Relaxed structures from a DFT study of interstitial H near the interface of pseudomorphic Si on Si0.75Ge0.25(001)

They can include metastable forms and reference structures, such as a clean host or a free molecule. Learned potentials proposed many of the starting structures, and made any amorphous part.

A periodic cell (Ge30HSi210, charge -1), relaxed in r2SCAN:
241
Lattice="12.287 0 0 0 12.287 0 0 0 32.6992" pbc="T T T"
Si 7.986 0.603 0.691
Si 11.669 1.871 0.696
Si 3.064 3.061 0.714
Si 6.74 4.326 0.693
Ge 10.438 5.526 0.718
Si 1.845 6.747 0.713
Si 5.519 7.999 0.709
Ge 9.204 9.22 0.717
Ge 0.633 10.405 0.694
Si 4.307 11.672 0.717
Ge 0.012 0.026 2.082
Si 3.691 1.227 2.075
Ge 7.376 2.466 2.077
Si 11.069 3.668 2.1
Si 2.428 4.896 2.056
Si 6.161 6.165 2.05
Si 9.839 7.377 2.114
Si 1.24 8.56 2.103
Si 4.901 9.829 2.082
Si 8.55 11.08 2.083
Si 5.518 1.814 3.447
Si 0.606 4.316 3.445
Ge 4.287 5.548 3.425
Si 7.983 6.774 3.424
Si 6.731 10.449 3.448
Si 1.879 0.616 3.453
Si 9.246 3.059 3.462
Si 11.686 7.97 3.462
Si 3.067 9.221 3.452
Ge 10.401 11.676 3.482
Si 6.142 0.004 4.817
Ge 1.219 2.458 4.845
Ge 8.61 4.924 4.83
Si 0.003 6.136 4.833
Si 3.644 7.388 4.818
Si 7.361 8.597 4.769
Si 11.073 9.802 4.806
Si 2.486 11.077 4.802
Si 9.809 1.257 4.87
Ge 4.912 3.661 4.853
Si 7.959 0.648 6.19
Si 11.639 1.845 6.238
Si 6.767 4.294 6.23
Si 10.476 5.518 6.219
Si 1.838 6.747 6.193
Ge 5.528 7.96 6.174
Ge 9.218 9.168 6.172
Ge 0.623 10.465 6.191
Si 4.298 11.724 6.17
Si 3.056 3.079 6.251
Si 1.219 8.579 7.543
Si 12.284 0.03 7.602
Si 3.686 1.238 7.579
Si 7.367 2.464 7.579
Si 11.057 3.687 7.597
Si 2.449 4.924 7.582
Si 6.135 6.111 7.584
Si 9.811 7.319 7.577
Ge 4.924 9.878 7.56
Ge 8.615 11.081 7.573
Si 1.847 0.638 8.942
Si 5.523 1.874 8.931
Si 9.207 3.061 8.945
Si 4.298 5.499 8.937
Si 7.976 6.714 8.924
Si 0.617 4.307 8.952
Ge 11.662 7.99 8.951
Ge 3.031 9.231 8.952
Si 6.77 10.456 8.95
Si 10.469 11.686 8.973
Ge 6.169 0.03 10.318
Si 9.819 1.227 10.309
Si 1.26 2.478 10.303
Si 4.907 3.683 10.321
Si 8.562 4.891 10.293
Si 0.022 6.134 10.325
Ge 3.69 7.338 10.349
Ge 7.381 8.587 10.314
Si 11.055 9.854 10.349
Si 2.398 11.091 10.318
Si 8.021 0.637 11.717
Ge 11.693 1.816 11.679
Si 3.07 3.087 11.692
Si 6.744 4.301 11.681
Ge 10.413 5.558 11.665
Si 1.822 6.739 11.725
Si 5.547 7.955 11.722
Si 9.222 9.246 11.706
Si 0.61 10.441 11.702
Ge 4.258 11.691 11.698
Si 7.381 2.482 13.044
Si 1.246 8.606 13.05
Si 3.643 1.258 13.073
Ge 11.056 3.696 13.101
Si 2.465 4.914 13.074
Si 6.148 6.128 13.075
Si 9.784 7.404 13.058
Ge 4.922 9.806 13.107
Si 8.609 11.074 13.07
Si 0.006 12.251 13.087
Si 1.842 0.582 14.431
Ge 5.527 1.848 14.441
Si 9.169 3.105 14.443
Si 0.651 4.297 14.443
Si 4.301 5.542 14.435
Si 7.975 6.768 14.439
Ge 11.652 8.018 14.419
Si 10.446 11.661 14.431
Si 3.041 9.203 14.468
Si 6.797 10.458 14.457
Ge 9.801 1.238 15.802
Ge 1.242 2.441 15.831
Si 4.919 3.728 15.813
Si 8.591 4.938 15.81
Ge 0.017 6.134 15.833
Si 3.684 7.371 15.813
Si 7.374 8.606 15.806
Si 11.05 9.858 15.825
Si 2.447 11.055 15.812
Si 6.134 12.257 15.824
Si 7.949 0.602 17.188
Si 11.642 1.863 17.203
Si 3.113 3.111 17.189
Si 6.759 4.317 17.17
Si 10.42 5.526 17.19
Si 1.871 6.776 17.21
Si 5.528 7.999 17.164
Si 9.209 9.221 17.165
Si 0.606 10.469 17.177
Si 4.28 11.674 17.173
Si 12.213 0.004 18.512
Si 3.748 1.27 18.5
Si 7.38 2.468 18.526
Si 11.06 3.704 18.549
Si 2.459 4.924 18.549
Si 6.139 6.154 18.524
Si 9.824 7.383 18.526
Si 1.226 8.626 18.533
Si 4.894 9.833 18.526
Si 8.575 11.049 18.533
H 2.364 11.351 18.694
Si 1.932 0.359 19.68
Si 5.551 1.86 19.886
Si 9.219 3.072 19.884
Si 0.63 4.27 19.903
Si 4.309 5.523 19.89
Si 7.983 6.764 19.879
Si 11.675 7.983 19.876
Si 3.065 9.221 19.892
Si 6.739 10.433 19.879
Si 10.408 11.675 19.884
Si 1.266 2.344 21.137
Si 9.828 1.231 21.243
Si 4.912 3.682 21.244
Si 8.597 4.916 21.23
Si 0.005 6.134 21.221
Si 3.686 7.366 21.227
Si 7.366 8.6 21.237
Si 11.058 9.831 21.228
Si 6.14 12.285 21.231
Si 2.47 11.024 21.289
Si 11.707 1.846 22.548
Si 3.038 3.055 22.55
Si 7.982 0.612 22.584
Si 6.755 4.301 22.587
Si 10.449 5.523 22.577
Si 1.844 6.75 22.58
Si 5.524 7.982 22.585
Si 9.216 9.213 22.581
Si 0.607 10.439 22.603
Si 4.306 11.675 22.606
Si 12.28 0.009 23.929
Si 3.682 1.242 23.93
Si 7.37 2.456 23.936
Si 11.063 3.669 23.917
Si 2.457 4.898 23.919
Si 6.143 6.144 23.939
Si 9.831 7.365 23.93
Si 1.223 8.589 23.937
Si 4.922 9.827 23.94
Si 8.601 11.057 23.936
Si 1.84 0.616 25.279
Si 5.524 1.846 25.284
Si 9.219 3.068 25.279
Si 0.613 4.296 25.275
Si 4.293 5.524 25.278
Si 7.989 6.754 25.286
Si 11.67 7.977 25.289
Si 3.07 9.214 25.281
Si 6.762 10.438 25.291
Si 10.444 11.676 25.286
Si 6.14 -0.001 26.634
Si 9.826 1.229 26.64
Si 1.226 2.458 26.634
Si 4.913 3.687 26.635
Si 8.6 4.906 26.635
Si 12.284 6.134 26.637
Si 3.684 7.37 26.63
Si 7.378 8.596 26.64
Si 11.058 9.828 26.634
Si 2.456 11.06 26.63
Si 7.98 0.614 27.988
Si 11.673 1.845 27.99
Si 3.071 3.073 27.986
Si 6.753 4.297 27.988
Si 10.44 5.52 27.988
Si 1.843 6.757 27.983
Si 5.528 7.981 27.981
Si 9.218 9.215 27.991
Si 0.616 10.444 27.983
Si 4.296 11.672 27.986
Si 0.003 -0.001 29.336
Si 3.684 1.231 29.34
Si 7.364 2.454 29.343
Si 11.056 3.684 29.349
Si 2.458 4.917 29.337
Si 6.135 6.14 29.337
Si 9.825 7.366 29.336
Si 1.231 8.601 29.336
Si 4.917 9.825 29.33
Si 8.599 11.06 29.341
Si 1.843 0.614 30.693
Si 5.522 1.843 30.701
Si 9.207 3.066 30.694
Si 0.62 4.303 30.692
Si 4.294 5.53 30.698
Si 7.976 6.758 30.684
Si 11.671 7.98 30.679
Si 3.081 9.209 30.687
Si 6.752 10.444 30.688
Si 10.446 11.679 30.686
Si 1.23 2.459 32.046
Si 8.572 4.911 32.03
Si 0.018 6.153 32.038
Si 7.342 8.594 32.034
Si 11.054 9.825 32.012
Si 2.494 11.061 32.031
Si 6.141 12.283 32.05
Si 9.831 1.228 32.052
Si 4.9 3.687 32.055
Si 3.682 7.372 32.057

A periodic cell (Ge30HSi210, charge +1), relaxed in HSE06:
241
Lattice="12.287 0 0 0 12.287 0 0 0 32.6992" pbc="T T T"
Si 7.988 0.604 0.685
Si 11.672 1.872 0.691
Si 3.066 3.06 0.71
Si 6.741 4.328 0.688
Ge 10.44 5.526 0.713
Si 1.847 6.747 0.707
Si 5.52 8 0.705
Ge 9.205 9.22 0.713
Ge 0.636 10.404 0.69
Si 4.31 11.673 0.714
Si 2.428 4.896 2.048
Si 6.163 6.168 2.042
Ge 0.014 0.027 2.076
Si 3.694 1.227 2.068
Ge 7.378 2.467 2.07
Si 11.071 3.667 2.094
Si 9.842 7.378 2.109
Si 1.243 8.558 2.098
Si 4.902 9.83 2.076
Si 8.549 11.082 2.076
Si 1.882 0.619 3.446
Si 5.519 1.815 3.439
Si 0.607 4.319 3.437
Ge 4.287 5.551 3.415
Si 7.984 6.776 3.414
Si 3.068 9.224 3.444
Si 6.731 10.453 3.439
Si 9.249 3.06 3.455
Si 11.689 7.97 3.455
Ge 10.401 11.679 3.476
Si 6.144 0.007 4.807
Ge 1.219 2.461 4.837
Ge 4.913 3.663 4.844
Ge 8.612 4.927 4.821
Si 0.004 6.137 4.824
Si 3.643 7.391 4.808
Si 7.363 8.599 4.755
Si 11.075 9.802 4.796
Si 2.491 11.08 4.792
Si 9.809 1.26 4.864
Si 7.958 0.654 6.181
Si 11.639 1.848 6.23
Si 3.056 3.084 6.242
Si 6.768 4.296 6.221
Si 10.479 5.52 6.21
Si 1.838 6.749 6.182
Ge 5.53 7.961 6.16
Ge 9.219 9.167 6.16
Ge 0.625 10.47 6.18
Si 4.3 11.731 6.158
Si 1.219 8.582 7.529
Ge 4.927 9.882 7.545
Si 12.285 0.035 7.592
Si 3.687 1.244 7.566
Si 7.369 2.469 7.568
Si 11.058 3.691 7.587
Si 2.45 4.929 7.57
Si 6.137 6.113 7.571
Si 9.81 7.318 7.567
Ge 8.618 11.084 7.56
Si 1.849 0.645 8.927
Si 5.522 1.882 8.914
Si 9.207 3.067 8.933
Si 0.618 4.314 8.936
Si 4.301 5.503 8.922
Si 7.976 6.713 8.912
Ge 11.661 7.995 8.94
Ge 3.032 9.236 8.936
Si 6.773 10.457 8.939
Si 10.47 11.691 8.962
Ge 6.166 0.036 10.298
Si 9.817 1.232 10.292
Si 1.265 2.487 10.282
Si 4.912 3.692 10.305
Si 8.561 4.894 10.284
Si 0.025 6.138 10.312
Ge 3.693 7.343 10.334
Ge 7.381 8.586 10.305
Si 11.051 9.86 10.338
Si 2.396 11.097 10.299
Si 8.014 0.649 11.696
Ge 11.695 1.828 11.655
Si 3.073 3.103 11.668
Si 6.746 4.304 11.673
Ge 10.414 5.568 11.653
Si 1.826 6.74 11.709
Si 5.548 7.949 11.716
Si 9.22 9.253 11.698
Si 0.609 10.447 11.682
Ge 4.256 11.693 11.68
Si 3.653 1.276 13.039
Si 7.387 2.486 13.035
Si 1.25 8.612 13.023
Si 8.585 11.085 13.044
Ge 11.055 3.701 13.087
Si 2.471 4.921 13.06
Si 6.151 6.125 13.071
Si 9.782 7.412 13.052
Ge 4.924 9.807 13.095
Si 0.005 12.259 13.059
Si 1.844 0.621 14.384
Ge 5.526 1.855 14.429
Si 9.171 3.116 14.437
Si 0.653 4.31 14.421
Si 4.304 5.532 14.43
Si 7.977 6.77 14.433
Ge 11.668 8.024 14.403
Si 3.04 9.184 14.449
Si 10.42 11.701 14.382
Si 6.791 10.459 14.457
Si 2.501 11.091 15.736
Ge 9.793 1.247 15.803
Ge 1.242 2.455 15.813
Si 4.92 3.72 15.82
Si 8.584 4.941 15.804
Ge 0.005 6.133 15.828
Si 3.705 7.367 15.806
Si 7.382 8.606 15.799
Si 10.976 9.879 15.756
Si 6.14 12.269 15.818
Si 0.507 10.771 16.934
Si 7.946 0.607 17.195
Si 11.647 1.89 17.191
Si 3.118 3.057 17.186
Si 6.76 4.313 17.17
Si 10.411 5.521 17.185
Si 1.913 6.671 17.178
Si 5.545 7.983 17.158
Si 9.204 9.226 17.178
Si 4.298 11.662 17.17
H 0.909 9.486 17.79
Si 3.707 1.215 18.531
Si 7.364 2.466 18.529
Si 6.15 6.147 18.528
Si 9.823 7.372 18.52
Si 4.924 9.816 18.513
Si 8.583 11.058 18.535
Si 12.259 0.078 18.567
Si 11.039 3.707 18.553
Si 2.488 4.86 18.565
Si 1.341 8.296 18.763
Si 1.862 0.616 19.885
Si 5.537 1.838 19.892
Si 9.204 3.064 19.893
Si 0.614 4.287 19.893
Si 4.323 5.519 19.898
Si 7.987 6.759 19.887
Si 11.628 7.94 19.941
Si 3.141 9.214 19.946
Si 6.751 10.436 19.89
Si 10.427 11.661 19.887
Si 9.826 1.221 21.243
Si 1.23 2.447 21.247
Si 4.923 3.676 21.249
Si 8.598 4.91 21.24
Si 7.373 8.596 21.242
Si 11.063 9.831 21.249
Si 6.147 12.282 21.24
Si 0.002 6.105 21.276
Si 3.711 7.343 21.274
Si 2.454 11.062 21.252
Si 7.987 0.603 22.595
Si 11.671 1.832 22.593
Si 3.074 3.068 22.593
Si 6.763 4.293 22.598
Si 10.433 5.508 22.608
Si 1.848 6.75 22.607
Si 5.548 7.977 22.613
Si 9.215 9.209 22.594
Si 0.616 10.438 22.601
Si 4.306 11.673 22.594
Si 3.687 1.226 23.945
Si 7.377 2.448 23.945
Si 9.832 7.365 23.945
Si 4.917 9.827 23.945
Si 8.604 11.052 23.947
Si -0.001 12.283 23.948
Si 11.058 3.669 23.953
Si 2.46 4.904 23.951
Si 6.152 6.13 23.955
Si 1.231 8.596 23.95
Si 1.844 0.612 25.294
Si 5.531 1.837 25.292
Si 9.215 3.058 25.3
Si 0.614 4.294 25.297
Si 4.304 5.522 25.297
Si 7.994 6.749 25.3
Si 11.672 7.981 25.296
Si 3.075 9.213 25.295
Si 6.759 10.438 25.295
Si 10.445 11.667 25.299
Si 1.23 2.454 26.647
Si 4.917 3.678 26.643
Si 8.603 4.904 26.648
Si 0 6.138 26.646
Si 3.687 7.368 26.64
Si 7.375 8.595 26.643
Si 11.06 9.824 26.646
Si 2.459 11.057 26.643
Si 6.143 12.282 26.643
Si 9.831 1.221 26.652
Si 7.983 0.609 27.995
Si 11.676 1.842 27.998
Si 3.076 3.069 27.993
Si 6.756 4.293 27.995
Si 10.444 5.52 27.995
Si 1.845 6.757 27.991
Si 5.531 7.98 27.987
Si 9.216 9.213 27.995
Si 0.618 10.442 27.991
Si 4.3 11.671 27.994
Si 3.688 1.229 29.346
Si 7.368 2.45 29.346
Si 2.461 4.915 29.339
Si 6.136 6.137 29.339
Si 9.825 7.365 29.338
Si 1.234 8.601 29.34
Si 4.918 9.822 29.334
Si 8.601 11.057 29.345
Si 0.007 12.285 29.341
Si 11.06 3.683 29.352
Si 1.847 0.613 30.695
Si 5.526 1.842 30.703
Si 9.21 3.065 30.694
Si 0.624 4.303 30.692
Si 4.296 5.529 30.699
Si 7.976 6.756 30.683
Si 11.672 7.98 30.677
Si 3.083 9.208 30.689
Si 6.753 10.443 30.689
Si 10.448 11.679 30.686
Si 9.834 1.228 32.049
Si 1.233 2.459 32.044
Si 8.573 4.91 32.026
Si 0.021 6.153 32.034
Si 7.342 8.592 32.031
Si 11.056 9.824 32.009
Si 2.499 11.06 32.029
Si 6.143 12.282 32.048
Si 4.902 3.687 32.053
Si 3.684 7.371 32.056

A periodic cell (Ge30HSi210, net moment 1 μB), relaxed in HSE06:
241
Lattice="12.287 0 0 0 12.287 0 0 0 32.6992" pbc="T T T"
Si 7.989 0.601 0.682
Si 11.672 1.869 0.688
Si 3.067 3.057 0.707
Si 6.742 4.325 0.685
Ge 10.44 5.523 0.71
Si 1.847 6.744 0.704
Si 5.52 7.997 0.702
Ge 9.205 9.217 0.71
Ge 0.636 10.401 0.686
Si 4.31 11.669 0.711
Si 2.428 4.893 2.046
Si 6.163 6.165 2.04
Ge 0.014 0.024 2.074
Si 3.694 1.224 2.066
Ge 7.378 2.464 2.068
Si 11.071 3.665 2.091
Si 9.842 7.376 2.107
Si 1.243 8.555 2.095
Si 4.902 9.827 2.074
Si 8.549 11.08 2.074
Si 1.882 0.618 3.444
Si 5.519 1.813 3.438
Si 0.606 4.318 3.435
Ge 4.286 5.55 3.413
Si 7.984 6.775 3.412
Si 3.067 9.223 3.443
Si 6.731 10.452 3.438
Si 9.248 3.059 3.453
Si 11.688 7.969 3.453
Ge 10.4 11.678 3.475
Si 6.143 0.006 4.807
Ge 1.217 2.461 4.836
Ge 4.912 3.662 4.844
Ge 8.611 4.927 4.82
Si 0.003 6.137 4.824
Si 3.643 7.391 4.807
Si 7.362 8.599 4.754
Si 11.075 9.801 4.796
Si 2.489 11.079 4.791
Si 9.807 1.259 4.864
Si 7.956 0.654 6.181
Si 11.637 1.849 6.231
Si 3.053 3.085 6.241
Si 6.767 4.297 6.22
Si 10.477 5.521 6.21
Si 1.836 6.751 6.182
Ge 5.529 7.964 6.16
Ge 9.218 9.168 6.16
Ge 0.624 10.47 6.181
Si 4.298 11.731 6.158
Si 1.217 8.583 7.531
Ge 4.924 9.883 7.547
Si 12.283 0.036 7.593
Si 3.682 1.246 7.564
Si 7.367 2.47 7.568
Si 11.056 3.692 7.588
Si 2.449 4.931 7.571
Si 6.136 6.116 7.57
Si 9.809 7.319 7.569
Ge 8.616 11.084 7.562
Si 1.846 0.647 8.928
Si 5.517 1.886 8.912
Si 9.205 3.07 8.934
Si 0.615 4.317 8.938
Si 4.3 5.509 8.921
Si 7.973 6.716 8.914
Ge 11.658 7.997 8.943
Ge 3.03 9.239 8.94
Si 6.77 10.46 8.94
Si 10.468 11.693 8.964
Ge 6.158 0.041 10.295
Si 9.815 1.235 10.294
Si 1.262 2.49 10.284
Si 4.912 3.699 10.302
Si 8.561 4.897 10.287
Si 0.023 6.14 10.316
Ge 3.689 7.345 10.338
Ge 7.378 8.588 10.309
Si 11.048 9.862 10.342
Si 2.392 11.1 10.303
Si 8.005 0.655 11.69
Ge 11.693 1.828 11.659
Si 3.074 3.112 11.663
Si 6.744 4.309 11.674
Ge 10.412 5.571 11.659
Si 1.822 6.745 11.715
Si 5.544 7.954 11.72
Si 9.216 9.257 11.701
Si 0.606 10.451 11.688
Ge 4.252 11.698 11.684
Si 3.648 1.288 13.034
Si 7.384 2.489 13.036
Si 1.245 8.615 13.033
Si 8.575 11.096 13.038
Ge 11.056 3.703 13.093
Si 2.469 4.924 13.063
Si 6.148 6.128 13.075
Si 9.783 7.418 13.058
Ge 4.914 9.81 13.102
Si 0.003 12.26 13.066
Si 1.848 0.622 14.383
Ge 5.524 1.854 14.428
Si 9.168 3.116 14.441
Si 0.654 4.312 14.429
Si 4.301 5.533 14.436
Si 7.976 6.774 14.434
Ge 11.664 8.033 14.417
Si 10.41 11.698 14.378
Si 3.033 9.191 14.462
Si 6.787 10.462 14.456
Si 2.481 11.102 15.735
Ge 9.797 1.246 15.803
Ge 1.241 2.452 15.814
Si 4.917 3.716 15.822
Si 8.585 4.945 15.805
Ge 0.014 6.139 15.832
Si 3.695 7.365 15.811
Si 7.38 8.61 15.802
Si 10.979 9.902 15.754
Si 6.133 12.268 15.82
Si 0.492 10.806 16.914
Si 7.945 0.606 17.191
Si 11.644 1.901 17.196
Si 3.12 3.04 17.19
Si 6.76 4.312 17.169
Si 10.411 5.538 17.183
Si 1.917 6.66 17.195
Si 5.541 7.98 17.157
Si 9.21 9.23 17.172
Si 4.29 11.645 17.165
H 0.92 9.514 17.828
Si 12.255 0.09 18.542
Si 3.706 1.195 18.527
Si 7.364 2.463 18.526
Si 11.036 3.722 18.544
Si 6.15 6.143 18.528
Si 9.83 7.385 18.521
Si 4.916 9.808 18.516
Si 8.586 11.057 18.532
Si 2.49 4.848 18.554
Si 1.356 8.257 18.781
Si 1.853 0.604 19.876
Si 5.535 1.829 19.885
Si 9.206 3.064 19.886
Si 0.615 4.287 19.888
Si 4.319 5.515 19.894
Si 7.993 6.756 19.881
Si 11.648 7.923 19.94
Si 3.14 9.184 19.949
Si 6.752 10.428 19.882
Si 10.438 11.659 19.877
Si 9.828 1.216 21.232
Si 1.229 2.441 21.233
Si 4.924 3.671 21.241
Si 8.6 4.906 21.236
Si 7.377 8.589 21.239
Si 11.069 9.82 21.231
Si 2.458 11.048 21.235
Si 6.148 12.273 21.233
Si 12.283 6.099 21.274
Si 3.722 7.339 21.277
Si 7.991 0.596 22.586
Si 11.673 1.824 22.584
Si 3.073 3.062 22.583
Si 6.765 4.284 22.591
Si 10.437 5.492 22.61
Si 1.85 6.742 22.596
Si 5.559 7.961 22.616
Si 9.224 9.201 22.583
Si 0.62 10.429 22.587
Si 4.304 11.662 22.584
Si 3.688 1.218 23.934
Si 7.379 2.438 23.937
Si 2.461 4.899 23.943
Si 9.835 7.355 23.938
Si 1.234 8.587 23.94
Si 4.921 9.818 23.936
Si 8.608 11.042 23.938
Si 0.002 12.272 23.936
Si 11.056 3.655 23.952
Si 6.163 6.119 23.957
Si 1.845 0.605 25.285
Si 5.532 1.829 25.284
Si 9.216 3.046 25.298
Si 0.616 4.285 25.291
Si 4.306 5.514 25.29
Si 8.002 6.739 25.299
Si 11.676 7.973 25.288
Si 3.077 9.206 25.285
Si 6.762 10.431 25.287
Si 10.448 11.659 25.29
Si 9.832 1.21 26.649
Si 1.233 2.446 26.64
Si 4.92 3.671 26.637
Si 8.608 4.894 26.645
Si 0.002 6.13 26.639
Si 3.69 7.362 26.633
Si 7.378 8.587 26.637
Si 11.062 9.816 26.639
Si 2.461 11.05 26.634
Si 6.146 12.274 26.637
Si 7.984 0.6 27.992
Si 11.678 1.834 27.993
Si 3.078 3.062 27.988
Si 6.759 4.286 27.99
Si 10.448 5.513 27.992
Si 1.848 6.751 27.984
Si 5.532 7.974 27.981
Si 9.218 9.207 27.989
Si 0.62 10.435 27.984
Si 4.301 11.665 27.987
Si 3.69 1.222 29.341
Si 7.369 2.444 29.342
Si 11.063 3.676 29.348
Si 2.463 4.909 29.334
Si 6.138 6.131 29.334
Si 9.827 7.359 29.333
Si 1.235 8.595 29.334
Si 4.92 9.816 29.328
Si 8.601 11.05 29.342
Si 0.009 12.278 29.336
Si 1.848 0.608 30.691
Si 5.527 1.837 30.699
Si 9.211 3.06 30.69
Si 0.626 4.297 30.689
Si 4.297 5.524 30.694
Si 7.977 6.752 30.679
Si 11.673 7.975 30.672
Si 3.084 9.203 30.684
Si 6.753 10.437 30.685
Si 10.45 11.674 30.682
Si 9.835 1.223 32.045
Si 1.234 2.454 32.041
Si 4.902 3.682 32.05
Si 8.574 4.906 32.023
Si 0.022 6.149 32.03
Si 7.342 8.587 32.028
Si 11.057 9.819 32.005
Si 2.5 11.056 32.025
Si 6.144 12.277 32.044
Si 3.685 7.367 32.052
